Relaxed structures from a DFT study of Ga on Si's site in SiO2 (P3221)

They can include metastable forms and reference structures, such as a clean host or a free molecule. Learned potentials proposed many of the starting structures, and made any amorphous part.

A periodic cell (GaO96Si47, net moment 1 μB), relaxed in HSE06:
144
Lattice="-12.2981 4.2602 0 -2.4596 -12.7805 0 7.3788 4.2602 10.8321" pbc="T T T"
Si -6.054 -10.533 0.007
Si -8.468 -6.28 0.034
Si -10.997 -2.015 0.012
Si -6.087 -1.996 0.005
Si -8.537 2.231 0.027
Ga -13.389 -6.019 0.14
O -11.683 -5.958 0.578
O -6.988 -6.014 0.61
O -2.156 -6.017 0.594
O -12.001 2.485 0.619
O -4.606 -10.313 0.664
O -4.63 -1.783 0.654
O -9.555 -1.743 0.672
O -7.089 2.498 0.659
O -4.57 -6.752 1.184
O -12.007 -2.519 1.16
O -7.093 -2.493 1.162
O -2.169 -2.489 1.165
O -9.555 1.734 1.166
O -4.622 1.759 1.151
O -2.162 -11.138 1.268
O -9.361 -6.804 1.273
Si -3.617 -10.826 1.84
Si -10.862 -6.53 1.815
Si -6.033 -6.516 1.808
Si -1.177 -6.532 1.768
Si -3.627 -2.273 1.817
Si -8.54 -2.247 1.819
Si -11.014 2.001 1.799
Si -6.065 2.005 1.808
O -11.497 -7.897 2.403
O -6.568 -7.893 2.448
O -1.7 -7.924 2.396
O 0.751 -3.629 2.449
O -4.125 -3.654 2.477
O -9.045 -3.629 2.467
O -6.589 0.629 2.453
O -1.739 0.6 2.489
O -1.106 -5.42 2.939
O 1.364 -1.119 2.931
O -3.566 -9.678 2.986
O -10.834 -5.464 3.035
O -5.996 -5.403 2.977
O -3.584 -1.166 2.988
O -8.462 -1.125 2.975
O -5.983 3.129 2.958
Si -7.505 -8.515 3.603
Si -2.613 -8.532 3.584
Si -9.943 -4.275 3.64
Si -5.067 -4.266 3.635
Si -0.171 -4.285 3.597
Si -7.524 0.015 3.614
Si -2.655 -0.028 3.645
Si -9.994 4.292 3.556
O -3.523 -7.367 4.222
O 1.376 1.169 4.214
O -8.441 -7.382 4.257
O -10.903 -3.155 4.282
O -1.104 -3.158 4.271
O -5.998 -3.125 4.286
O -3.588 1.104 4.302
O -8.449 1.161 4.257
O -1.665 -9.123 4.75
O 0.777 -4.913 4.739
O -9.083 3.667 4.728
O -8.98 -4.861 4.795
O -4.154 -4.897 4.81
O -1.72 -0.663 4.798
O -6.588 -0.616 4.764
O -4.11 3.634 4.759
Si -8.519 -6.269 5.418
Si -3.61 -6.287 5.41
Si 1.309 -6.272 5.413
Si -6.081 -1.988 5.427
Si -1.173 -2.038 5.427
Si -8.544 2.308 5.388
Si -3.637 2.25 5.433
Si 1.303 2.268 5.389
O -7.091 2.621 6.01
O -7.063 -6.064 6.076
O -2.172 -6.027 6.081
O 0.274 -1.779 6.073
O -9.543 -1.744 6.065
O -4.626 -1.742 6.075
O -2.188 2.465 6.096
O 2.751 2.497 6.053
O 0.29 1.767 6.54
O -4.609 -6.843 6.555
O 0.301 -6.754 6.576
O -2.179 -2.55 6.587
O -7.081 -2.46 6.601
O 2.756 -2.454 6.552
O -4.668 1.793 6.582
O -7.085 6.025 6.563
Si -6.063 -6.62 7.2
Si -1.146 -6.511 7.229
Si -8.545 -2.226 7.238
Si -3.613 -2.223 7.225
Si 1.31 -2.24 7.223
Si -6.139 2.047 7.179
Si -1.146 1.991 7.23
Si 3.76 2.008 7.21
O -6.76 0.671 7.714
O -1.656 -7.886 7.888
O -9.044 -3.621 7.869
O -4.193 -3.582 7.905
O 0.814 -3.625 7.879
O -1.619 0.612 7.912
O 3.247 0.637 7.878
O -4.151 4.805 7.857
O -5.949 -5.513 8.379
O -1.067 -5.38 8.376
O 3.8 -5.382 8.41
O -3.511 -1.121 8.383
O 1.375 -1.113 8.373
O -6.057 3.103 8.398
O -1.061 3.127 8.375
O 3.838 3.137 8.359
Si 2.316 -8.517 9.017
Si -5.037 -4.372 9
Si -0.115 -4.258 9.034
Si 2.299 0.027 9.032
Si -7.598 0.098 8.974
Si -5.097 4.223 9.034
Si -0.137 4.264 9.033
Si -2.563 -0.011 9.065
O -6.082 -3.17 9.549
O 3.73 -3.02 9.586
O 1.381 -7.391 9.678
O -1.056 -3.133 9.696
O -3.5 1.135 9.687
O 1.352 1.173 9.652
O -6.011 5.385 9.669
O -1.083 5.408 9.669
O -6.583 -0.337 10.114
O -4.16 -4.895 10.221
O 0.816 -4.893 10.184
O -1.648 -0.652 10.224
O 3.209 -0.564 10.227
O -4.158 3.614 10.191
O 5.712 3.624 10.164
O 0.78 3.657 10.211
Si 3.748 -1.968 10.809
Si 6.211 2.246 10.826

A periodic cell (GaO96Si47, charge +1, net moment 2 μB), relaxed in HSE06:
144
Lattice="-12.2981 4.2602 0 -2.4596 -12.7805 0 7.3788 4.2602 10.8321" pbc="T T T"
Si -3.611 -6.261 0.013
Si -8.494 -6.25 0.003
Si -1.179 -2.001 0.021
O -11.788 -5.992 0.529
O -4.655 -10.22 0.593
O -7.014 -6.018 0.6
O -2.154 -5.985 0.647
O -9.554 -1.764 0.641
O -4.636 -1.793 0.604
O -7.082 2.478 0.63
O -12.03 2.511 0.67
O -12.004 -2.534 1.143
O -7.093 -2.492 1.139
O -9.55 1.76 1.118
O -1.792 -11.102 1.242
O -4.583 -6.755 1.206
O -9.42 -6.748 1.228
O -2.184 -2.492 1.192
O -4.622 1.744 1.154
Ga -3.458 -10.876 1.68
Si -10.91 -6.502 1.789
Si -6.063 -6.52 1.8
Si -1.143 -6.498 1.783
Si -8.542 -2.253 1.798
Si -3.668 -2.311 1.772
Si -10.986 2.005 1.791
Si -6.08 1.993 1.794
O -11.472 -7.873 2.426
O -6.582 -7.906 2.436
O -1.714 -7.88 2.435
O -4.169 -3.68 2.436
O -11.494 0.624 2.444
O -9.048 -3.63 2.455
O -1.679 0.354 2.53
O -6.582 0.614 2.451
O 1.407 -1.13 2.943
O -6.003 3.119 2.946
O -10.921 -5.383 2.954
O -6.029 -5.419 2.982
O -1.044 -5.421 2.974
O -3.679 -1.183 2.96
O -8.462 -1.136 2.957
O -3.563 -9.657 3.18
Si -7.529 -8.522 3.589
Si -9.978 -4.255 3.612
Si -5.112 -4.261 3.613
Si -0.107 -4.272 3.606
Si -7.527 0 3.605
Si -9.939 4.264 3.575
Si -2.557 -8.392 3.68
Si -2.781 -0.123 3.72
O -6.032 -3.101 4.234
O -1.064 -3.137 4.242
O -8.464 1.144 4.237
O 1.392 1.119 4.241
O -8.452 -7.391 4.255
O -3.525 -7.305 4.297
O -10.912 -3.121 4.275
O -3.602 1.113 4.271
O -1.698 -9.202 4.75
O -9.024 3.643 4.749
O -4.12 3.624 4.737
O -9.051 -4.891 4.766
O 0.822 -4.876 4.773
O -4.173 -4.834 4.795
O -1.723 -0.668 4.782
O -6.599 -0.613 4.777
Si -8.536 -6.27 5.411
Si 1.32 -6.26 5.433
Si -1.136 -2.058 5.426
Si -6.085 -1.998 5.412
Si 1.318 2.198 5.427
Si -8.532 2.254 5.402
Si -3.641 2.263 5.431
Si -3.637 -6.184 5.471
O -4.61 -1.763 6.033
O -2.161 2.451 6.029
O -7.088 -6.026 6.067
O -2.169 -5.963 6.076
O -9.538 -1.77 6.108
O 0.301 -1.753 6.051
O -7.085 2.469 6.071
O 2.748 2.497 6.078
O -4.632 -6.735 6.604
O 0.279 -6.743 6.566
O -7.069 -2.503 6.582
O -2.161 -2.522 6.563
O 2.75 -2.505 6.551
O 0.282 1.72 6.554
O -4.627 1.781 6.599
O -7.088 6.008 6.563
Si -6.098 -6.508 7.242
Si -1.166 -6.498 7.226
Si -3.621 -2.277 7.206
Si 1.307 -2.269 7.212
Si -6.089 2.002 7.247
Si -1.168 1.973 7.213
Si 3.771 1.993 7.23
Si -8.514 -2.265 7.253
O -1.698 -7.894 7.825
O -4.12 -3.681 7.806
O 0.76 -3.643 7.846
O -9.024 -3.647 7.905
O -6.563 0.619 7.918
O -1.683 0.597 7.859
O 3.242 0.617 7.871
O -4.148 4.891 7.887
O -1.091 3.113 8.344
O -6.027 -5.385 8.395
O -1.107 -5.395 8.394
O 3.879 -5.414 8.416
O -3.534 -1.168 8.372
O 1.379 -1.156 8.37
O -6.033 3.142 8.384
O 3.854 3.113 8.385
Si 2.306 -8.516 9.04
Si -5.043 -4.262 8.997
Si -0.173 -4.245 9.019
Si -2.609 -0.024 9.03
Si 2.304 -0.015 9.022
Si -5.089 4.266 9.04
Si -0.157 4.255 8.993
Si -7.491 -0.017 9.075
O -5.919 -3.064 9.608
O 1.349 1.117 9.65
O -1.089 5.389 9.646
O 1.35 -7.376 9.652
O -1.096 -3.096 9.661
O 3.858 -3.143 9.713
O -3.543 1.128 9.656
O -6.021 5.41 9.691
O 0.783 3.626 10.141
O -4.112 -4.886 10.154
O 0.743 -4.87 10.184
O -1.669 -0.619 10.197
O 3.229 -0.636 10.19
O -4.162 3.623 10.192
O 5.664 3.656 10.245
O -6.566 -0.632 10.252
Si 1.27 -6.251 10.808
Si -5.903 -1.994 10.814
Si -3.62 2.243 10.818
Si 1.277 2.245 10.797
Si -1.152 6.51 10.802

A periodic cell (GaO96Si47, net moment 1 μB), relaxed in HSE06:
144
Lattice="-12.2981 4.2602 0 -2.4596 -12.7805 0 7.3788 4.2602 10.8321" pbc="T T T"
Si -3.603 -6.264 0.008
Si -13.31 -6.236 0.003
Si -8.496 -6.246 0.009
Si -11.001 -2.012 0.004
Si -1.185 -1.996 0.027
O -4.612 -10.171 0.539
O -11.797 -5.989 0.527
O -7.018 -6.018 0.61
O -2.149 -5.993 0.649
O -7.089 2.468 0.648
O -9.554 -1.754 0.657
O -4.635 -1.754 0.653
O -12.025 2.503 0.662
O -7.093 -2.495 1.14
O -9.559 1.727 1.134
O -4.605 1.78 1.14
O -9.429 -6.747 1.227
O -4.584 -6.748 1.196
O -12.003 -2.519 1.168
O -2.193 -2.501 1.18
O -1.829 -11.025 1.261
Ga -3.542 -11.019 1.672
Si -10.922 -6.497 1.784
Si -6.059 -6.522 1.805
Si -1.151 -6.497 1.802
Si -3.655 -2.286 1.821
Si -8.533 -2.244 1.806
Si -10.998 2.002 1.798
Si -6.056 1.997 1.794
O -11.478 -7.865 2.425
O -6.578 -7.906 2.438
O -1.716 -7.878 2.448
O -4.177 -3.698 2.399
O -9.046 -3.619 2.463
O 0.776 -3.63 2.458
O -1.676 0.327 2.494
O -6.553 0.616 2.457
O -10.919 -5.376 2.949
O 1.422 -1.136 2.945
O -5.999 3.125 2.948
O -6.025 -5.426 2.991
O -1.066 -5.411 2.986
O -8.438 -1.127 2.963
O -3.62 -9.636 3.115
O -3.647 -1.25 3.056
Si -7.513 -8.53 3.597
Si -9.978 -4.252 3.614
Si -5.095 -4.262 3.599
Si -0.138 -4.256 3.626
Si -7.493 0.002 3.614
Si -9.944 4.269 3.575
Si -2.585 -8.424 3.666
Si -2.671 -0.105 3.652
O -6.015 -3.107 4.233
O -8.434 1.142 4.249
O -3.57 1.107 4.233
O -8.436 -7.393 4.263
O -3.537 -7.317 4.291
O -10.911 -3.122 4.282
O -1.086 -3.133 4.275
O 1.404 1.119 4.257
O -9.009 3.647 4.736
O -4.112 3.614 4.744
O -1.723 -9.204 4.755
O -9.045 -4.893 4.761
O 0.81 -4.877 4.773
O -4.155 -4.838 4.782
O -6.573 -0.619 4.785
O -1.806 -0.678 4.893
Si -8.531 -6.27 5.413
Si 1.317 -6.253 5.434
Si -6.06 -2.009 5.416
Si -3.621 2.224 5.392
Si 1.308 2.209 5.427
Si -8.522 2.265 5.402
Si -3.633 -6.193 5.457
Si -1.181 -2.039 5.458
O -2.158 2.45 6.032
O -7.09 -6.02 6.082
O -2.165 -5.982 6.067
O -9.538 -1.758 6.1
O -4.605 -1.801 6.074
O 0.282 -1.75 6.061
O -7.08 2.496 6.074
O 2.742 2.516 6.077
O 2.746 -2.483 6.543
O -4.63 -6.719 6.603
O 0.285 -6.739 6.574
O -2.142 -2.592 6.628
O -7.075 -2.514 6.563
O 0.292 1.724 6.571
O -4.62 1.767 6.572
O -7.094 6.019 6.559
Si -1.163 -6.492 7.227
Si -8.511 -2.26 7.241
Si -3.602 -2.299 7.238
Si 1.3 -2.251 7.206
Si -6.07 2.006 7.229
Si -1.166 1.977 7.213
Si 3.764 2.011 7.226
Si -6.091 -6.501 7.251
O -1.686 -7.882 7.846
O -4.119 -3.686 7.864
O -9.033 -3.638 7.89
O 0.772 -3.628 7.851
O -6.57 0.63 7.892
O -1.675 0.613 7.889
O 3.245 0.631 7.867
O -4.134 4.896 7.897
O -1.085 3.125 8.342
O -6.03 -5.385 8.41
O -1.112 -5.373 8.379
O 3.891 -5.407 8.399
O -3.521 -1.166 8.386
O 1.383 -1.137 8.369
O -6.005 3.137 8.378
O 3.847 3.129 8.381
Si 2.306 -8.503 9.038
Si -5.061 -4.263 9.037
Si -0.173 -4.23 9.012
Si -2.607 -0.017 9.045
Si 2.317 -0.005 9.023
Si -5.079 4.27 9.045
Si -0.152 4.258 9.003
Si -7.481 -0.01 9.061
O 1.356 -7.36 9.649
O -5.948 -3.074 9.644
O -1.097 -3.082 9.659
O 3.867 -3.139 9.703
O -3.546 1.128 9.679
O 1.384 1.131 9.673
O -6.017 5.407 9.695
O -1.088 5.39 9.656
O -4.138 -4.897 10.197
O 0.735 -4.855 10.175
O -6.527 -0.608 10.214
O -1.666 -0.608 10.216
O 3.249 -0.638 10.176
O -4.157 3.626 10.202
O 0.784 3.629 10.153
O 5.678 3.652 10.218
Si 1.309 -6.22 10.805
Si 1.3 2.259 10.821
Si -1.161 6.497 10.827

A periodic cell (GaO96Si47, charge -1), relaxed in HSE06:
144
Lattice="-12.2981 4.2602 0 -2.4596 -12.7805 0 7.3788 4.2602 10.8321" pbc="T T T"
Si -6.032 -10.519 0.01
Si -8.489 -6.286 0.034
Ga -13.41 -6.185 -0.001
O -7.007 -6.017 0.613
O -2.167 -6.02 0.597
O -11.729 -5.925 0.59
O -12.005 2.48 0.644
O -7.082 2.512 0.625
O -4.588 -10.298 0.663
O -9.559 -1.781 0.652
O -4.633 -1.776 0.651
O -7.091 -2.503 1.141
O -9.535 1.768 1.144
O -4.616 1.784 1.146
O -4.584 -6.767 1.162
O -12.013 -2.526 1.152
O -2.172 -2.494 1.152
O -9.389 -6.792 1.269
O -2.126 -11.081 1.354
Si -3.591 -10.796 1.85
Si -10.903 -6.508 1.797
Si -6.04 -6.524 1.799
Si -1.181 -6.538 1.765
Si -8.538 -2.26 1.802
Si -3.623 -2.271 1.808
Si -10.986 2.005 1.796
Si -6.073 2.021 1.781
O -11.498 -7.886 2.412
O -6.575 -7.896 2.446
O -1.705 -7.9 2.436
O -11.49 0.619 2.444
O -6.588 0.639 2.427
O -4.125 -3.655 2.46
O -9.033 -3.637 2.465
O -1.76 0.631 2.478
O -1.089 -5.398 2.912
O -8.448 -1.128 2.948
O 1.384 -1.133 2.947
O -5.999 3.134 2.946
O -3.615 -9.65 3.008
O -10.836 -5.461 3.041
O -5.985 -5.411 2.967
O -3.574 -1.167 2.981
Si -7.513 -8.521 3.6
Si -2.628 -8.531 3.598
Si -9.938 -4.28 3.637
Si -5.06 -4.27 3.622
Si -0.145 -4.278 3.577
Si -7.506 0.007 3.593
Si -2.65 -0.019 3.633
Si -9.979 4.286 3.562
O -3.524 -7.362 4.248
O -1.067 -3.133 4.232
O -8.439 -7.387 4.265
O -10.885 -3.149 4.279
O -5.998 -3.13 4.261
O -8.438 1.139 4.252
O -3.598 1.086 4.315
O 1.386 1.136 4.256
O 0.773 -4.916 4.74
O -6.555 -0.623 4.731
O -9.047 3.651 4.72
O -1.679 -9.145 4.755
O -8.97 -4.862 4.791
O -4.142 -4.89 4.794
O -1.694 -0.648 4.772
O -4.122 3.616 4.751
Si -8.505 -6.266 5.422
Si -3.608 -6.272 5.425
Si 1.312 -6.273 5.416
Si -6.068 -1.998 5.413
Si -1.155 -2.025 5.402
Si -3.636 2.243 5.435
Si -8.531 2.286 5.383
Si 1.298 2.258 5.404
O -7.082 2.568 6.023
O -7.052 -6.063 6.074
O -2.161 -6.014 6.08
O -4.617 -1.781 6.07
O 0.291 -1.765 6.057
O -9.552 -1.732 6.08
O -2.183 2.466 6.088
O 2.744 2.504 6.07
O -2.156 -2.547 6.547
O 2.757 -2.468 6.54
O -4.605 -6.83 6.562
O 0.296 -6.771 6.565
O -7.1 -2.46 6.554
O -4.651 1.791 6.6
O 0.287 1.76 6.56
O -7.082 6.037 6.562
Si -6.049 -6.58 7.226
Si -1.146 -6.515 7.227
Si -3.604 -2.312 7.214
Si -8.534 -2.22 7.241
Si 1.314 -2.239 7.211
Si -6.123 2.026 7.204
Si -1.156 1.984 7.235
Si 3.767 2.018 7.216
O -4.096 -3.714 7.82
O -6.7 0.65 7.778
O -1.667 -7.892 7.875
O -9.049 -3.615 7.861
O 0.803 -3.614 7.87
O -1.646 0.605 7.902
O 3.266 0.641 7.882
O -4.139 4.821 7.854
O -5.951 -5.488 8.388
O -1.04 -5.4 8.384
O 3.808 -5.368 8.399
O -3.495 -1.188 8.365
O 1.389 -1.109 8.359
O -6.053 3.121 8.387
O -1.07 3.12 8.38
O 3.844 3.144 8.365
Si 2.329 -8.508 9.021
Si -5.088 -4.258 8.993
Si -0.109 -4.259 9.035
Si -2.587 -0.051 9.045
Si 2.31 0.028 9.028
Si -7.58 0.081 9.023
Si -5.079 4.23 9.024
Si -0.149 4.27 9.028
O -6.065 -3.128 9.484
O 3.731 -2.997 9.553
O 1.361 1.178 9.638
O 1.392 -7.384 9.685
O -1.055 -3.145 9.703
O -3.525 1.095 9.672
O -5.992 5.383 9.676
O -1.085 5.412 9.662
O -4.145 -4.861 10.175
O 0.842 -4.88 10.177
O -1.648 -0.66 10.206
O 3.203 -0.562 10.234
O -6.669 -0.353 10.231
O -4.146 3.589 10.17
O 5.711 3.621 10.168
O 0.779 3.658 10.198
Si 3.745 -1.976 10.798
Si -3.627 2.212 10.825
Si 1.294 2.268 10.824
Si 6.224 2.25 10.826
Si -1.163 6.547 10.812
